Relaxed structures from a DFT study of AlH2I adsorbed on Al/Ni-terminated NiAl(110)

They can include metastable forms and reference structures, such as a clean host or a free molecule. Learned potentials proposed many of the starting structures, and made any amorphous part.

A slab (Al33H2INi32), relaxed in rev-vdW-DF2 with the first 32 atoms held:
68
Lattice="9.9787 0 0 -3.3262 9.408 0 0 0 22.5" pbc="T T F"
Ni 0 0 6
Al 2.495 0 6
Ni 4.989 0 6
Al 7.484 0 6
Al -0.832 2.352 6
Ni 1.663 2.352 6
Al 4.158 2.352 6
Ni 6.652 2.352 6
Ni -1.663 4.704 6
Al 0.832 4.704 6
Ni 3.326 4.704 6
Al 5.821 4.704 6
Al -2.495 7.056 6
Ni 0 7.056 6
Al 2.495 7.056 6
Ni 4.989 7.056 6
Al 0.832 1.176 8.037
Ni 3.326 1.176 8.037
Al 5.821 1.176 8.037
Ni 8.316 1.176 8.037
Ni 0 3.528 8.037
Al 2.495 3.528 8.037
Ni 4.989 3.528 8.037
Al 7.484 3.528 8.037
Al -0.832 5.88 8.037
Ni 1.663 5.88 8.037
Al 4.158 5.88 8.037
Ni 6.653 5.88 8.037
Ni -1.663 8.232 8.037
Al 0.832 8.232 8.037
Ni 3.326 8.232 8.037
Al 5.821 8.232 8.037
Ni 4.991 0.006 10.029
Ni 6.647 2.348 10.029
Al -0.832 2.352 10.037
Ni 1.668 2.356 10.029
Al 4.158 2.352 10.042
Al 0.827 4.707 10.047
Ni 3.325 4.698 10.028
Al 2.494 7.056 10.037
Al 4.162 9.405 10.047
Al 5.824 4.709 10.078
Ni 8.294 4.719 10.065
Ni 5.01 7.04 10.064
Al -2.495 7.056 10.116
Ni -0.021 7.072 10.065
Ni -3.305 9.394 10.065
Al -0.835 9.403 10.078
Ni 3.353 1.214 11.966
Ni 8.313 1.194 11.966
Ni 0.003 3.51 11.967
Ni 4.963 3.49 11.966
Ni 1.681 5.884 11.966
Ni 3.308 8.228 11.966
Al 0.822 1.21 12.142
Al 7.493 3.495 12.142
Al -0.765 5.834 12.113
Al 4.123 5.878 12.142
Al 0.865 8.234 12.142
Al 5.754 8.279 12.112
Al 5.827 1.172 12.18
Al 2.489 3.532 12.18
Ni 6.607 5.818 12.187
Ni -1.62 8.295 12.187
H 6.389 5.513 13.674
H -1.416 8.609 13.674
Al -2.492 7.055 13.979
I -2.49 7.051 16.463

A slab (Al33H2INi32), relaxed in rev-vdW-DF2 with the first 32 atoms held:
68
Lattice="9.9787 0 0 -3.3262 9.408 0 0 0 22.5" pbc="T T F"
Ni 0 0 6
Al 2.495 0 6
Ni 4.989 0 6
Al 7.484 0 6
Al -0.832 2.352 6
Ni 1.663 2.352 6
Al 4.158 2.352 6
Ni 6.652 2.352 6
Ni -1.663 4.704 6
Al 0.832 4.704 6
Ni 3.326 4.704 6
Al 5.821 4.704 6
Al -2.495 7.056 6
Ni 0 7.056 6
Al 2.495 7.056 6
Ni 4.989 7.056 6
Al 0.832 1.176 8.037
Ni 3.326 1.176 8.037
Al 5.821 1.176 8.037
Ni 8.316 1.176 8.037
Ni 0 3.528 8.037
Al 2.495 3.528 8.037
Ni 4.989 3.528 8.037
Al 7.484 3.528 8.037
Al -0.832 5.88 8.037
Ni 1.663 5.88 8.037
Al 4.158 5.88 8.037
Ni 6.653 5.88 8.037
Ni -1.663 8.232 8.037
Al 0.832 8.232 8.037
Ni 3.326 8.232 8.037
Al 5.821 8.232 8.037
Ni 4.983 0.012 10.029
Al 9.138 2.347 10.032
Ni 1.666 2.357 10.025
Al 4.16 2.365 10.046
Ni 6.651 2.352 10.034
Ni 3.32 4.711 10.033
Ni 4.99 7.046 10.027
Al 2.487 7.066 10.032
Al 7.478 0.004 10.05
Ni -1.67 4.724 10.07
Al 0.834 4.704 10.053
Al 5.811 4.694 10.05
Al -2.491 7.072 10.068
Ni -0.035 7.051 10.116
Ni -3.313 9.395 10.077
Al -0.836 9.406 10.07
Ni -0.011 3.482 11.944
Ni 3.344 1.226 11.956
Ni 8.299 1.197 11.973
Ni 4.97 3.528 11.985
Ni 1.698 5.907 11.954
Ni 6.612 5.914 11.975
Ni 3.291 8.239 11.967
Al 0.819 1.211 12.144
Ni -1.702 8.29 12.108
Al 0.835 8.255 12.135
Al 5.735 8.251 12.125
Al 5.814 1.187 12.174
Al 2.481 3.544 12.169
Al 7.46 3.543 12.161
Al -0.752 5.788 12.23
Al 4.153 5.888 12.174
H -1.47 8.418 13.646
H -0.944 5.932 13.996
Al -2.417 6.858 13.963
I 6.643 7.081 16.27

A slab (Al33H2INi32), relaxed in rev-vdW-DF2 with the first 32 atoms held:
68
Lattice="9.9787 0 0 -3.3262 9.408 0 0 0 22.5" pbc="T T F"
Ni 0 0 6
Al 2.495 0 6
Ni 4.989 0 6
Al 7.484 0 6
Al -0.832 2.352 6
Ni 1.663 2.352 6
Al 4.158 2.352 6
Ni 6.652 2.352 6
Ni -1.663 4.704 6
Al 0.832 4.704 6
Ni 3.326 4.704 6
Al 5.821 4.704 6
Al -2.495 7.056 6
Ni 0 7.056 6
Al 2.495 7.056 6
Ni 4.989 7.056 6
Al 0.832 1.176 8.037
Ni 3.326 1.176 8.037
Al 5.821 1.176 8.037
Ni 8.316 1.176 8.037
Ni 0 3.528 8.037
Al 2.495 3.528 8.037
Ni 4.989 3.528 8.037
Al 7.484 3.528 8.037
Al -0.832 5.88 8.037
Ni 1.663 5.88 8.037
Al 4.158 5.88 8.037
Ni 6.653 5.88 8.037
Ni -1.663 8.232 8.037
Al 0.832 8.232 8.037
Ni 3.326 8.232 8.037
Al 5.821 8.232 8.037
Ni 4.988 0.014 10.027
Ni 6.651 2.346 10.031
Al 0.837 4.708 10.035
Ni 3.33 4.704 10.03
Al 5.819 4.69 10.048
Ni 8.311 4.708 10.023
Ni 4.997 7.044 10.028
Al 2.504 7.051 10.049
Al 4.164 9.401 10.035
Ni 1.674 2.341 10.063
Al 4.163 2.355 10.064
Al 9.144 2.353 10.065
Al -2.485 7.065 10.084
Ni -0.017 7.066 10.073
Ni -3.301 9.404 10.102
Al -0.835 9.391 10.063
Ni 3.325 1.127 12.009
Ni 8.29 1.132 11.964
Ni 5.008 3.522 11.991
Ni 0.032 3.571 11.959
Ni 6.639 5.832 11.959
Ni 1.678 5.856 11.972
Ni 3.365 8.228 11.967
Al 7.496 3.513 12.148
Al -0.821 5.855 12.145
Al 0.928 8.204 12.094
Al 5.819 8.197 12.138
Al 0.796 1.234 12.164
Al 5.817 1.167 12.178
Al 2.533 3.519 12.158
Al 4.166 5.869 12.173
Ni -1.619 8.231 12.154
H -1.795 8.016 13.692
Al 2.578 0.096 14.084
I 0.509 1.565 15.023
H 0.116 9.103 15.353

A slab (Al33H2INi32), relaxed in rev-vdW-DF2 with the first 32 atoms held:
68
Lattice="9.9787 0 0 -3.3262 9.408 0 0 0 22.5" pbc="T T F"
Ni 0 0 6
Al 2.495 0 6
Ni 4.989 0 6
Al 7.484 0 6
Al -0.832 2.352 6
Ni 1.663 2.352 6
Al 4.158 2.352 6
Ni 6.652 2.352 6
Ni -1.663 4.704 6
Al 0.832 4.704 6
Ni 3.326 4.704 6
Al 5.821 4.704 6
Al -2.495 7.056 6
Ni 0 7.056 6
Al 2.495 7.056 6
Ni 4.989 7.056 6
Al 0.832 1.176 8.037
Ni 3.326 1.176 8.037
Al 5.821 1.176 8.037
Ni 8.316 1.176 8.037
Ni 0 3.528 8.037
Al 2.495 3.528 8.037
Ni 4.989 3.528 8.037
Al 7.484 3.528 8.037
Al -0.832 5.88 8.037
Ni 1.663 5.88 8.037
Al 4.158 5.88 8.037
Ni 6.653 5.88 8.037
Ni -1.663 8.232 8.037
Al 0.832 8.232 8.037
Ni 3.326 8.232 8.037
Al 5.821 8.232 8.037
Al 2.485 0.007 10.049
Al 4.142 2.354 10.036
Ni 3.316 4.71 10.03
Al 5.811 4.711 10.043
Ni 0.002 7.065 10.026
Al 2.49 7.059 10.043
Ni 4.98 7.064 10.03
Al 7.477 7.071 10.036
Ni 1.655 9.403 10.026
Al 7.483 0.014 10.086
Ni 9.957 0.028 10.056
Ni 6.653 2.338 10.058
Ni 1.63 2.363 10.056
Al 9.133 2.362 10.12
Ni -1.65 4.708 10.058
Al 0.818 4.7 10.086
Ni 3.326 1.192 11.968
Ni 4.944 3.535 11.959
Ni 1.679 5.926 11.969
Ni 6.631 5.921 11.959
Ni -1.678 8.226 11.968
Ni 3.288 8.202 11.969
Al 0.88 1.141 12.112
Al 5.759 1.179 12.144
Al 2.488 3.539 12.148
Al 7.387 3.597 12.083
Al -0.854 5.938 12.145
Al 5.808 8.235 12.148
Ni 8.211 1.175 12.191
Ni -0.034 3.627 12.191
Al 4.149 5.886 12.18
Al 0.813 8.245 12.178
H 7.738 1.21 13.666
H -0.225 4.062 13.665
Al -0.699 2.258 13.995
I -0.509 2.124 16.467

A slab (Al33H2INi32), relaxed in rev-vdW-DF2 with the first 32 atoms held:
68
Lattice="9.9787 0 0 -3.3262 9.408 0 0 0 22.5" pbc="T T F"
Ni 0 0 6
Al 2.495 0 6
Ni 4.989 0 6
Al 7.484 0 6
Al -0.832 2.352 6
Ni 1.663 2.352 6
Al 4.158 2.352 6
Ni 6.652 2.352 6
Ni -1.663 4.704 6
Al 0.832 4.704 6
Ni 3.326 4.704 6
Al 5.821 4.704 6
Al -2.495 7.056 6
Ni 0 7.056 6
Al 2.495 7.056 6
Ni 4.989 7.056 6
Al 0.832 1.176 8.037
Ni 3.326 1.176 8.037
Al 5.821 1.176 8.037
Ni 8.316 1.176 8.037
Ni 0 3.528 8.037
Al 2.495 3.528 8.037
Ni 4.989 3.528 8.037
Al 7.484 3.528 8.037
Al -0.832 5.88 8.037
Ni 1.663 5.88 8.037
Al 4.158 5.88 8.037
Ni 6.653 5.88 8.037
Ni -1.663 8.232 8.037
Al 0.832 8.232 8.037
Ni 3.326 8.232 8.037
Al 5.821 8.232 8.037
Ni 1.645 2.359 10.047
Al 4.145 2.358 10.044
Ni 3.33 4.708 10.028
Al 5.821 4.712 10.027
Al 2.488 7.05 10.044
Al -2.486 7.054 10.041
Ni 0.007 7.065 10.028
Ni 4.982 7.063 10.037
Al -0.828 9.4 10.028
Ni 5.008 0.014 10.074
Al 7.49 0.005 10.053
Ni 9.961 0.006 10.057
Ni 6.652 2.322 10.107
Al 9.137 2.349 10.079
Ni -1.654 4.692 10.06
Al 0.834 4.706 10.076
Ni 3.296 1.165 11.945
Ni 4.973 3.571 11.946
Ni 0.025 3.545 12.018
Ni 1.687 5.899 11.99
Ni 6.667 5.877 11.959
Ni -1.633 8.218 11.971
Ni 3.366 8.203 11.976
Al 0.885 1.129 12.092
Ni 8.317 1.073 12.065
Al 7.424 3.575 12.105
Al -0.81 5.903 12.142
Al 5.869 8.172 12.137
Al 5.719 1.231 12.242
Al 2.512 3.539 12.152
Al 4.169 5.882 12.172
Al 0.855 8.231 12.164
H 5.894 1.101 14.021
Al 3.795 9.272 14.016
I 8.992 2.458 14.302
H 4.135 8.921 15.525
